Relaxed structures: Pm-3m Mg3NF3(100) on Fm-3m NaBr(100)

1 cell of Mg3NF3(100) on 1 of NaBr(100), with [001] along [011]; the film is strained by −0.4% and −0.4% in the plane and +0.4% along its normal. The learned potential PET-MAD placed the film on the substrate, for up to three pairs of terminations. DFT then relaxed up to 6 Å on each side of the interface, with the rest of the substrate held and the rest of the film rigid, and the same atoms of each slab alone.

The interface (7 Br, 15 F, 15 Mg, 5 N and 7 Na atoms), relaxed in r2SCAN+rVV10:
49
Lattice="4.165 0 0 0 4.165 0 0 0 53.76" pbc="T T F"
Br 2.084 2.077 7.187
Na 0.003 4.162 7.316
Na 2.091 2.085 10.178
Br 0 4.162 10.215
Na 0 0 13.148
Br 2.083 2.083 13.148
Br 0 0 16.093
Na 2.083 2.083 16.093
Na 0 0 19.038
Br 2.083 2.083 19.038
Na 2.08 2.073 21.922
Br 4.163 4.156 22.036
Br 2.08 2.064 24.826
Na 4.162 4.147 25.406
Mg 2.079 2.06 27.432
F 4.162 2.058 27.393
F 2.079 4.142 27.393
N 2.079 2.059 29.51
Mg 4.162 2.059 29.5
Mg 2.079 4.142 29.5
F 4.162 4.142 29.504
Mg 2.079 2.059 31.611
F 4.161 2.059 31.609
F 2.078 4.141 31.609
N 2.078 2.058 33.715
Mg 4.161 2.058 33.715
Mg 2.078 4.141 33.715
F 4.161 4.141 33.715
Mg 2.078 2.058 35.814
F 4.161 2.058 35.814
F 2.078 4.141 35.814
N 2.078 2.058 37.914
Mg 4.161 2.058 37.914
Mg 2.078 4.141 37.914
F 4.161 4.141 37.914
Mg 2.078 2.058 40.014
F 4.161 2.058 40.014
F 2.078 4.141 40.014
N 2.078 2.057 42.113
Mg 4.16 2.057 42.12
Mg 2.078 4.139 42.12
F 4.16 4.141 42.108
Mg 2.075 2.055 44.225
F 4.158 2.056 44.218
F 2.073 4.138 44.219
N 2.073 2.055 46.32
Mg 4.156 2.055 46.363
Mg 2.073 4.138 46.361
F 4.156 4.138 46.582

The strained slab of Pm-3m Mg3NF3(100) alone (15 F, 15 Mg and 5 N atoms), relaxed in r2SCAN+rVV10:
35
Lattice="4.165 0 0 0 4.165 0 0 0 33.6" pbc="T T F"
F 4.161 2.056 7.186
F 2.075 4.137 7.186
Mg 2.078 2.055 7.285
N 2.078 2.055 9.328
Mg 4.161 2.055 9.309
Mg 2.078 4.138 9.309
F 4.161 4.138 9.333
Mg 2.079 2.056 11.427
F 4.162 2.056 11.421
F 2.078 4.138 11.421
N 2.08 2.057 13.527
Mg 4.163 2.057 13.527
Mg 2.08 4.139 13.527
F 4.163 4.139 13.527
Mg 2.08 2.057 15.627
F 4.163 2.057 15.627
F 2.08 4.139 15.627
N 2.08 2.057 17.727
Mg 4.163 2.057 17.727
Mg 2.08 4.139 17.727
F 4.163 4.139 17.727
Mg 2.08 2.057 19.826
F 4.163 2.057 19.826
F 2.08 4.139 19.826
N 2.08 2.055 21.925
Mg 4.162 2.055 21.933
Mg 2.08 4.138 21.933
F 4.162 4.139 21.921
Mg 2.077 2.053 24.038
F 4.16 2.054 24.031
F 2.075 4.136 24.031
N 2.075 2.053 26.132
Mg 4.158 2.054 26.176
Mg 2.075 4.136 26.174
F 4.158 4.136 26.395

The interface (7 Br, 15 F, 15 Mg, 5 N and 7 Na atoms), relaxed in r2SCAN+rVV10:
49
Lattice="4.165 0 0 0 4.165 0 0 0 53.76" pbc="T T F"
Br 2.084 2.077 7.164
Na 0.003 4.162 7.293
Na 2.091 2.085 10.155
Br 0 4.162 10.192
Na 0 0 13.125
Br 2.083 2.083 13.125
Br 0 0 16.07
Na 2.083 2.083 16.07
Na 0 0 19.015
Br 2.083 2.083 19.015
Na 2.085 2.082 21.93
Br 0.002 0 21.963
Br 2.088 2.082 24.837
Na 0.006 4.164 24.968
N 0.008 4.164 27.64
Mg 0.009 2.081 27.718
Mg 2.091 4.164 27.718
F 2.091 2.081 27.887
F 0.009 2.081 29.807
Mg 0.008 4.164 29.804
F 2.091 4.164 29.807
Mg 0.008 2.081 31.912
F 2.091 2.081 31.907
N 0.008 4.164 31.907
Mg 2.091 4.164 31.912
F 0.008 2.081 34.014
Mg 0.008 4.164 34.014
F 2.09 4.164 34.014
Mg 0.008 2.081 36.114
F 2.09 2.081 36.114
N 0.008 4.164 36.114
Mg 2.09 4.164 36.114
F 0.008 2.081 38.214
Mg 0.008 4.164 38.214
F 2.09 4.164 38.214
Mg 0.008 2.081 40.313
F 2.09 2.081 40.313
N 0.008 4.164 40.313
Mg 2.09 4.164 40.313
F 0.003 2.08 42.413
Mg 0.006 4.163 42.414
F 2.088 4.163 42.413
Mg 0.003 2.079 44.535
F 2.087 2.079 44.497
N 0.004 4.162 44.508
Mg 2.087 4.161 44.535
F 0.002 2.08 46.635
Mg 0.004 4.16 46.566
F 2.085 4.161 46.634

The strained slab of Pm-3m Mg3NF3(100) alone (15 F, 15 Mg and 5 N atoms), relaxed in r2SCAN+rVV10:
35
Lattice="4.165 0 0 0 4.165 0 0 0 33.6" pbc="T T F"
F 2.093 2.081 7.231
Mg 0.011 2.081 7.438
Mg 2.093 4.164 7.437
N 0.011 4.164 7.467
F 0.011 2.082 9.556
Mg 0.011 4.164 9.563
F 2.094 4.164 9.556
N 0.012 0 11.668
Mg 0.012 2.082 11.669
F 2.095 2.082 11.665
Mg 2.095 4.165 11.669
Mg 0.013 0 13.773
F 2.096 0 13.773
F 0.013 2.083 13.773
N 0.013 0 15.873
Mg 2.096 0 15.873
Mg 0.013 2.083 15.873
F 2.096 2.083 15.873
Mg 0.013 0 17.973
F 2.096 0 17.973
F 0.013 2.083 17.973
N 0.013 0 20.072
Mg 2.096 0 20.072
Mg 0.013 2.083 20.072
F 2.096 2.083 20.072
F 0.009 2.082 22.172
Mg 0.012 4.164 22.173
F 2.094 4.164 22.172
Mg 0.009 2.08 24.294
F 2.092 2.081 24.256
N 0.01 4.163 24.267
Mg 2.092 4.162 24.294
Mg 0.01 4.161 26.325
F 0.008 2.081 26.394
F 2.091 4.162 26.393
